Relaxed structures: IrRhGe4

In IrRhGe4, every Ge atom was replaced by Ga or In. Each began in the structure of IrRhGe4, and the atoms and the lattice relaxed within its symmetry.

IrRhGe4 (P4/mmm), relaxed in MS-B86bl (VASP):
{"group": "P4/mmm", "cell": {"a": 4.188, "c": 5.865}, "sites": [["Ge", "4i", 0, 0.5, 0.2485], ["Ir", "1d", 0.5, 0.5, 0.5], ["Rh", "1a", 0, 0, 0]]}

IrRhGa4 (P4/mmm), relaxed in PBEsol (VASP):
{"group": "P4/mmm", "cell": {"a": 4.148, "c": 5.81}, "sites": [["Ga", "4i", 0, 0.5, 0.2483], ["Ir", "1d", 0.5, 0.5, 0.5], ["Rh", "1a", 0, 0, 0]]}

IrRhGa4 (P4/mmm), relaxed in MS-B86bl (VASP):
{"group": "P4/mmm", "cell": {"a": 4.153, "c": 5.85}, "sites": [["Ga", "4i", 0, 0.5, 0.2501], ["Ir", "1d", 0.5, 0.5, 0.5], ["Rh", "1a", 0, 0, 0]]}

IrRhIn4 (P4/mmm), relaxed in PBEsol (VASP):
{"group": "P4/mmm", "cell": {"a": 4.462, "c": 6.3}, "sites": [["In", "4i", 0, 0.5, 0.2487], ["Ir", "1d", 0.5, 0.5, 0.5], ["Rh", "1a", 0, 0, 0]]}

IrRhIn4 (P4/mmm), relaxed in MS-B86bl (VASP):
{"group": "P4/mmm", "cell": {"a": 4.487, "c": 6.333}, "sites": [["In", "4i", 0, 0.5, 0.2496], ["Ir", "1d", 0.5, 0.5, 0.5], ["Rh", "1a", 0, 0, 0]]}

IrRhIn4 (P4/mmm), relaxed in SCAN (VASP):
{"group": "P4/mmm", "cell": {"a": 4.442, "c": 6.317}, "sites": [["In", "4i", 0, 0.5, 0.2502], ["Ir", "1d", 0.5, 0.5, 0.5], ["Rh", "1a", 0, 0, 0]]}
